Relaxed crystal structures

In2SnO4 (Ama2), relaxed in r2SCAN:
{"group": "Ama2", "cell": {"a": 8.748, "b": 10.585, "c": 5.592}, "sites": [["In", "8c", 0.0435, 0.1673, 0], ["Sn", "4b", 0.25, 0.062, 0.4773], ["O", "4a", 0, 0, 0.1599], ["O", "4b", 0.25, 0.1868, 0.1883], ["O", "8c", 0.0793, 0.1834, 0.6389]]}

Ga2GeO4 (Ama2), relaxed in r2SCAN:
{"group": "Ama2", "cell": {"a": 8.285, "b": 9.785, "c": 5.078}, "sites": [["Ga", "8c", 0.0505, 0.1666, 0], ["Ge", "4b", 0.25, 0.0809, 0.488], ["O", "4a", 0, 0, 0.1147], ["O", "4b", 0.25, 0.1902, 0.1767], ["O", "8c", 0.0786, 0.1972, 0.6439]]}

Al2SnO4 (Ama2), relaxed in HSEsol:
{"group": "Ama2", "cell": {"a": 8.251, "b": 9.326, "c": 4.993}, "sites": [["Al", "8c", 0.053, 0.1705, 0], ["Sn", "4b", 0.25, 0.0492, 0.4783], ["O", "4a", 0, 0, 0.1003], ["O", "4b", 0.25, 0.1839, 0.1413], ["O", "8c", 0.0666, 0.1959, 0.6517]]}
